Relaxed surfaces of BaTaO3 (Pm-3m)

Miller indices refer to the conventional cell with roughly a = 4.1 Å. A slab's termination, or an adsorbate's site, needn't be the most stable one. Unless it was free, the lattice is the bulk crystal's, which may come from another functional.

A (100) slab (8 Ba, 24 O and 8 Ta atoms), relaxed in PBEsol:
40
Lattice="4.0705 0 0 0 8.1411 0 0 0 32.0821" pbc="T T F"
O 2.035 6.44 7.997
Ba 0 8.076 8.004
Ta 2.035 6.106 9.825
O 0 2.065 9.941
O 2.035 4.082 9.932
Ta 2.035 2.135 10.007
O 0 6.159 9.988
O 2.035 0.005 10.051
Ba 0 4.102 11.914
Ba 0 8.112 11.95
O 2.035 1.932 11.988
O 2.035 6.051 11.984
O 0 2.004 14.015
Ta 2.035 2 14.01
O 2.035 4.031 14.004
O 0 6.071 14.011
Ta 2.035 6.072 14.001
O 2.035 8.096 14.032
O 2.035 1.984 16.045
Ba 0 4.03 16.038
O 2.035 6.055 16.037
Ba 0 8.101 16.044
O 2.035 4.026 18.05
O 0 2.001 18.072
Ta 2.035 2.001 18.081
O 0 6.074 18.067
Ta 2.035 6.071 18.072
O 2.035 8.102 18.078
O 2.035 1.98 20.098
Ba 0 4.041 20.132
O 2.035 6.002 20.094
Ba 0 0.031 20.168
O 2.035 4.076 22.031
O 0 2.089 22.094
O 0 6.135 22.141
Ta 2.035 6.205 22.075
O 2.035 0.011 22.15
Ta 2.035 2.035 22.257
O 2.035 2.369 24.085
Ba 0 4.005 24.078

A (100) slab (4 Ba, 12 O and 4 Ta atoms), relaxed in PBEsol with the first 10 atoms held:
20
Lattice="4.0705 0 0 0 4.0705 0 0 0 30.0469" pbc="T T F"
O 2.035 0 11.971
O 0 2.035 11.971
Ta 2.035 2.035 11.971
Ba 0 0 14.006
O 2.035 2.035 14.006
O 2.035 0 16.041
O 0 2.035 16.041
Ta 2.035 2.035 16.041
Ba 0 0 18.076
O 2.035 2.035 18.076
O 2.035 0 7.924
O 0 2.035 7.924
Ta 2.035 2.035 8.004
Ba 0 0 9.856
O 2.035 2.035 9.936
O 2.035 0 20.122
O 0 2.035 20.122
Ta 2.035 2.035 20.132
Ba 0 0 22.09
O 2.035 2.035 22.106

A (210) slab (12 Ba, 36 O and 12 Ta atoms), relaxed in PBEsol:
60
Lattice="8.1411 0 0 0 9.102 0 0 0 26.7224" pbc="T T F"
O 1.979 4.302 7.997
Ba 0.308 9.067 7.953
O 6.108 0.462 8.892
Ta 2.143 2.751 8.949
O 8.055 2.505 8.991
O 4.105 2.636 8.974
O 6.203 6.938 9.003
O 1.893 7.244 8.951
Ta 6.1 2.34 9.134
Ba 3.994 5.602 9.313
Ba 0.063 5.401 9.555
O 2.023 0.861 9.804
O 6.082 3.792 10.501
Ta 6.092 8.142 10.459
Ta 2.06 8.169 10.617
O 4.075 8.161 10.632
O 8.117 8.271 10.631
O 1.974 3.52 10.754
O 2.025 6.356 11.58
O 6.097 6.446 11.595
Ba 0.062 1.788 11.67
Ba 4.004 1.79 11.671
O 6.078 0.025 12.39
O 4.053 4.571 12.427
Ta 6.085 4.608 12.365
O 8.12 4.585 12.424
Ta 2.022 4.573 12.493
O 2.03 9.086 12.502
O 6.096 2.735 13.248
Ba 4.063 7.278 13.368
Ba 8.134 7.285 13.355
O 2.025 2.726 13.474
Ta 6.093 0.888 14.229
O 6.1 5.478 14.221
O 4.049 0.876 14.299
O 8.124 0.89 14.295
O 2.007 5.436 14.333
Ta 2.014 0.853 14.358
Ba 4.132 3.673 15.053
Ba 8.075 3.671 15.051
O 2.026 8.117 15.128
O 6.095 8.207 15.142
O 6.044 1.941 15.969
O 4.047 6.292 16.092
O 0.004 6.402 16.09
Ta 6.131 6.394 16.105
O 2.011 1.669 16.221
Ta 2.022 6.421 16.263
O 6.094 4.6 16.918
Ba 4.133 0.06 17.168
Ba 8.065 8.961 17.409
Ta 2.029 3.121 17.588
O 0.034 2.825 17.748
O 3.985 2.957 17.732
O 2.132 7.625 17.719
Ta 6.214 2.71 17.773
O 2.038 4.999 17.831
O 5.964 7.319 17.771
O 6.049 1.16 18.726
Ba 4.379 5.496 18.769

A (221) slab (16 Ba, 48 O and 16 Ta atoms), relaxed in PBEsol with the first 26 atoms held:
80
Lattice="9.102 0 0 -3.6408 10.9224 0 0 0 26.6548" pbc="T T F"
O 4.551 0 11.971
Ta -0.91 2.731 11.971
O 3.641 2.731 11.971
O 2.731 5.461 11.971
Ta -2.731 8.192 11.971
O 1.82 8.192 11.971
Ba 1.82 0.607 12.649
O 0.91 3.337 12.649
Ba 0 6.068 12.649
O -0.91 8.799 12.649
O 8.192 1.214 13.327
Ta 2.731 3.944 13.327
O 7.282 3.944 13.327
O 6.371 6.675 13.327
Ta 0.91 9.405 13.327
O 5.461 9.405 13.327
Ba 5.461 1.82 14.006
O 4.551 4.551 14.006
Ba 3.641 7.282 14.006
O 2.731 10.012 14.006
O 2.731 2.427 14.684
O 1.82 5.158 14.684
Ta 6.371 5.158 14.684
O 0.91 7.888 14.684
O 0 10.619 14.684
Ta 4.551 10.619 14.684
O 8.312 0.628 7.93
Ba 6.84 2.856 8.098
O 0.013 4.348 8.185
O -2.077 9.842 8.153
Ba 5.406 7.6 8.426
Ta 3.302 10.27 8.439
O 6.62 5.423 8.458
Ta 0.63 0.104 9.213
O 5.541 0.376 9.195
Ta -0.792 5.59 9.29
O 2.878 8.601 9.283
O 4.611 3.004 9.355
O 3.627 5.851 9.366
Ba 2.039 3.627 9.638
Ba -0.077 9.18 9.751
O 2.734 0.872 10.007
O 0.898 6.458 9.97
Ta 4.499 1.548 10.573
O -0.02 1.562 10.591
Ta 2.734 6.964 10.579
O -1.829 7.065 10.575
O -0.94 4.369 10.778
O -2.758 9.8 10.782
Ba 5.407 4.863 11.17
O 6.364 2.127 11.321
O 4.553 7.603 11.323
Ba 3.639 10.324 11.5
Ba -0.001 3.037 15.155
O 0.91 0.321 15.342
O -0.923 5.783 15.325
Ba -1.779 8.549 15.497
O 7.256 1.003 15.865
O 5.411 6.495 15.873
Ta 2.79 0.899 16.088
O 6.342 3.696 16.069
Ta 0.87 6.424 16.08
O 4.505 9.164 16.061
O 4.587 1.541 16.662
O 2.687 6.989 16.7
Ba 3.637 4.134 16.843
Ba 1.663 9.744 17.079
O -0.058 7.536 17.305
O -0.947 10.398 17.304
O 1.666 2.134 17.372
Ta 6.686 2.099 17.429
O 0.758 4.85 17.42
Ta 4.561 7.38 17.358
Ta 0.277 3.189 18.213
O 5.998 8.257 18.214
Ba -3.437 10.729 18.186
O 4.695 5.882 18.438
O 6.643 0.61 18.509
Ba -1.732 6.081 18.602
O 7.52 3.392 18.707

A (310) slab (8 Ba, 24 O and 8 Ta atoms), relaxed in PBEsol with the first 15 atoms held:
40
Lattice="4.0705 0 0 0 12.8722 0 0 0 25.4541" pbc="T T F"
O 2.035 3.218 11.118
O 2.035 9.654 11.118
Ba 0 1.287 11.762
O 0 7.723 11.762
Ta 2.035 7.723 11.762
O 2.035 5.792 12.405
O 2.035 12.229 12.405
O 0 3.862 13.049
Ta 2.035 3.862 13.049
Ba 0 10.298 13.049
O 2.035 1.931 13.692
O 2.035 8.367 13.692
O 0 0 14.336
Ta 2.035 0 14.336
Ba 0 6.436 14.336
O 2.035 3.965 7.48
Ba 0 0.184 8.106
O 0 6.034 8.112
Ta 2.035 5.741 8.166
O 2.035 10.869 8.607
Ta 2.035 2.884 9.082
O 0 2.702 9.164
Ba 0 8.942 9.156
O 2.035 0.677 9.821
O 2.035 7.024 9.772
O 0 11.619 10.442
Ta 2.035 11.594 10.406
Ba 0 5.133 10.664
O 2.035 10.908 14.83
O 2.035 4.556 14.945
O 0 9.053 15.556
Ta 2.035 9.007 15.712
Ba 0 2.434 16.075
O 2.035 0.483 16.216
O 2.035 7.121 16.237
Ta 2.035 5.136 16.758
O 0 5.226 16.782
Ba 0 11.464 16.898
O 2.035 9.946 17.324
O 2.035 3.446 17.505

A (110) slab (5 Ba, 15 O and 5 Ta atoms), relaxed in PBEsol:
25
Lattice="4.0705 0 0 0 5.7566 0 0 0 30.1915" pbc="T T F"
O 2.035 1.541 8.14
Ba 0 2.971 9.057
Ta 2.035 0.16 9.345
O 0 5.736 9.391
O 2.035 4.229 10.737
O 2.035 1.28 10.965
O 0 2.858 12.2
Ta 2.035 2.865 12.189
Ba 0 5.72 12.202
O 2.035 4.308 13.65
O 2.035 1.449 13.692
Ba 0 2.858 15.096
O 0 5.741 15.096
Ta 2.035 5.753 15.096
O 2.035 1.449 16.5
O 2.035 4.308 16.542
O 0 2.858 17.992
Ta 2.035 2.865 18.002
Ba 0 5.72 17.989
O 2.035 1.28 19.227
O 2.035 4.229 19.455
Ta 2.035 0.16 20.846
O 0 5.736 20.801
Ba 0 2.971 21.134
O 2.035 1.541 22.051

A (111) slab (12 Ba, 36 O and 12 Ta atoms), relaxed in PBEsol:
60
Lattice="5.7566 0 0 0 9.9707 0 0 0 29.9007" pbc="T T F"
Ta 0 9.951 8.375
O 1.496 0.899 8.911
O 4.26 0.899 8.911
Ba 0 3.591 8.859
Ba 2.878 7.802 8.879
O 0 8.164 8.876
O 2.878 3.285 9.199
O 1.389 5.803 9.222
O 4.367 5.803 9.222
Ta 2.878 1.743 10.211
Ta 0 6.567 10.26
Ba 2.878 4.942 11.298
O 1.433 2.451 11.422
O 4.324 2.451 11.422
O 1.433 7.531 11.41
O 4.324 7.531 11.41
O 2.878 9.967 11.381
O 0 4.993 11.476
Ba 0 0.003 11.608
Ta 0 3.299 12.616
Ta 2.878 8.327 12.591
O 2.878 6.654 13.741
O 0 1.665 13.798
Ba 2.878 1.672 13.771
O 1.435 4.142 13.767
O 4.321 4.142 13.767
Ba 0 6.638 13.786
O 1.45 9.135 13.791
O 4.306 9.135 13.791
Ta 2.878 4.986 14.899
Ta 0 9.97 15.002
O 1.443 0.844 16.134
O 4.314 0.844 16.134
Ba 0 3.314 16.13
O 2.878 3.32 16.103
O 1.428 5.821 16.11
O 4.328 5.821 16.11
Ba 2.878 8.318 16.115
O 0 8.302 16.16
Ta 2.878 1.686 17.285
Ta 0 6.629 17.31
Ba 2.878 4.982 18.293
O 2.878 9.963 18.424
O 1.446 2.535 18.479
O 4.311 2.535 18.479
O 0 4.989 18.52
O 1.445 7.425 18.491
O 4.311 7.425 18.491
Ba 0 0.043 18.602
Ta 2.878 8.389 19.64
Ta 0 3.242 19.689
O 0 1.7 20.701
O 1.489 9.153 20.678
O 4.268 9.153 20.678
Ba 2.878 1.394 21.042
O 1.382 4.086 20.99
O 4.375 4.086 20.99
O 2.878 6.792 21.025
Ba 0 7.154 21.022
Ta 2.878 5.005 21.526

A (211) slab (14 Ba, 42 O and 14 Ta atoms), relaxed in PBEsol with the first 24 atoms held:
70
Lattice="7.0504 0 0 0 11.5132 0 0 0 27.4325" pbc="T T F"
O 4.7 1.439 12.054
O 4.7 4.317 12.054
O 4.7 7.196 12.054
O 4.7 10.074 12.054
O 0 0 12.885
Ba 0 2.878 12.885
Ta 3.525 2.878 12.885
O 0 5.757 12.885
Ba 0 8.635 12.885
Ta 3.525 8.635 12.885
O 2.35 1.439 13.716
O 2.35 4.317 13.716
O 2.35 7.196 13.716
O 2.35 10.074 13.716
Ta 1.175 0 14.547
Ba 4.7 0 14.547
O 4.7 2.878 14.547
Ta 1.175 5.757 14.547
Ba 4.7 5.757 14.547
O 4.7 8.635 14.547
O 0 1.439 15.378
O 0 4.317 15.378
O 0 7.196 15.378
O 0 10.074 15.378
O 1.635 4.22 7.83
Ba 0.374 11.49 7.985
O 6.848 8.961 8.13
Ta 2.95 5.461 8.407
O 2.186 1.629 8.74
O 2.264 7.203 8.692
O 2.236 9.998 8.897
Ta 1.414 3.168 9.448
Ba 4.57 8.759 9.377
Ta 1.046 8.617 9.459
O 4.966 11.496 9.535
Ba 4.828 2.769 9.571
O 4.499 5.615 9.573
O 7.026 4.315 10.407
O 6.979 7.214 10.431
O 0.051 1.424 10.499
O 0.068 10.056 10.56
Ba 2.406 0.039 11.042
Ta 5.919 0.016 11.187
Ta 5.861 5.736 11.19
O 2.318 2.906 11.274
O 2.348 8.574 11.263
Ba 2.294 5.817 11.425
Ba 2.403 2.938 16.009
O 2.363 0.021 16.159
Ta 5.889 2.868 16.241
O 2.37 5.699 16.178
Ta 5.83 8.639 16.246
Ba 2.291 8.673 16.391
O 4.635 7.179 16.868
O 4.65 10.061 16.936
O 4.716 1.434 17.024
O 4.773 4.332 17.001
O 0.196 2.735 17.862
O 6.791 8.631 17.892
Ba 6.914 11.401 17.865
Ta 3.289 0.289 17.986
Ta 3.641 5.737 17.965
Ba 0.124 5.878 18.046
O 2.462 7.121 18.541
O 2.433 4.319 18.738
O 2.51 10.265 18.689
Ta 1.745 2.58 19.028
O 4.902 6.088 19.287
Ba 4.323 8.609 19.447
O 3.061 1.339 19.603

A (100) slab (16 Ba, 48 O and 16 Ta atoms), relaxed in PBEsol:
80
Lattice="5.7566 0 0 0 11.5132 0 0 0 32.0821" pbc="T T F"
O 2.878 0.278 8.003
O 0 2.6 8.003
Ba 2.878 2.881 8.031
Ba 0 11.51 8.031
Ta 0 2.937 9.89
O 1.455 4.295 9.933
O 4.302 4.295 9.933
O 1.439 7.196 9.946
O 4.317 7.196 9.946
O 1.424 10.096 9.933
O 4.333 10.096 9.933
Ta 2.878 11.455 9.89
Ta 2.878 5.841 10.004
Ta 0 8.551 10.004
O 1.439 1.439 10.051
O 4.317 1.439 10.051
Ba 0 5.731 11.923
Ba 2.878 8.661 11.923
Ba 0 0.023 11.97
O 0 2.907 12
Ba 2.878 2.855 11.97
O 2.878 5.671 11.962
O 0 8.72 11.962
O 2.878 11.484 12
O 1.439 1.439 14.02
O 4.317 1.439 14.02
Ta 0 2.888 14.017
O 1.433 4.314 14.03
O 4.324 4.314 14.03
Ta 2.878 5.759 13.988
O 1.439 7.196 13.964
O 4.317 7.196 13.964
Ta 0 8.632 13.988
O 1.446 10.078 14.03
O 4.311 10.078 14.03
Ta 2.878 11.503 14.017
O 2.878 0.017 16.05
O 0 2.861 16.05
Ba 0 5.758 16.031
O 2.878 5.774 16.033
O 0 8.618 16.033
Ba 2.878 8.633 16.031
Ba 0 0.002 16.051
Ba 2.878 2.877 16.051
Ta 2.878 0.003 18.094
O 1.439 1.439 18.118
O 4.317 1.439 18.118
Ta 0 2.876 18.094
O 1.446 4.321 18.052
O 4.311 4.321 18.052
Ta 2.878 5.747 18.065
O 1.439 7.196 18.062
O 4.317 7.196 18.062
Ta 0 8.645 18.065
O 1.433 10.07 18.052
O 4.324 10.07 18.052
O 0 2.964 20.12
O 2.878 5.728 20.082
Ba 0 5.78 20.112
Ba 2.878 8.612 20.112
O 0 8.664 20.082
O 2.878 11.428 20.12
Ba 2.878 2.904 20.16
Ba 0 11.487 20.16
O 1.439 7.196 22.031
O 4.317 7.196 22.031
Ta 2.878 0.084 22.078
O 1.439 1.439 22.136
O 4.317 1.439 22.136
Ta 0 2.794 22.078
O 1.424 4.34 22.149
O 4.333 4.34 22.149
O 1.455 10.052 22.149
O 4.302 10.052 22.149
Ta 2.878 5.698 22.192
Ta 0 8.693 22.192
Ba 0 5.754 24.051
O 2.878 6.035 24.079
O 0 8.357 24.079
Ba 2.878 8.638 24.051
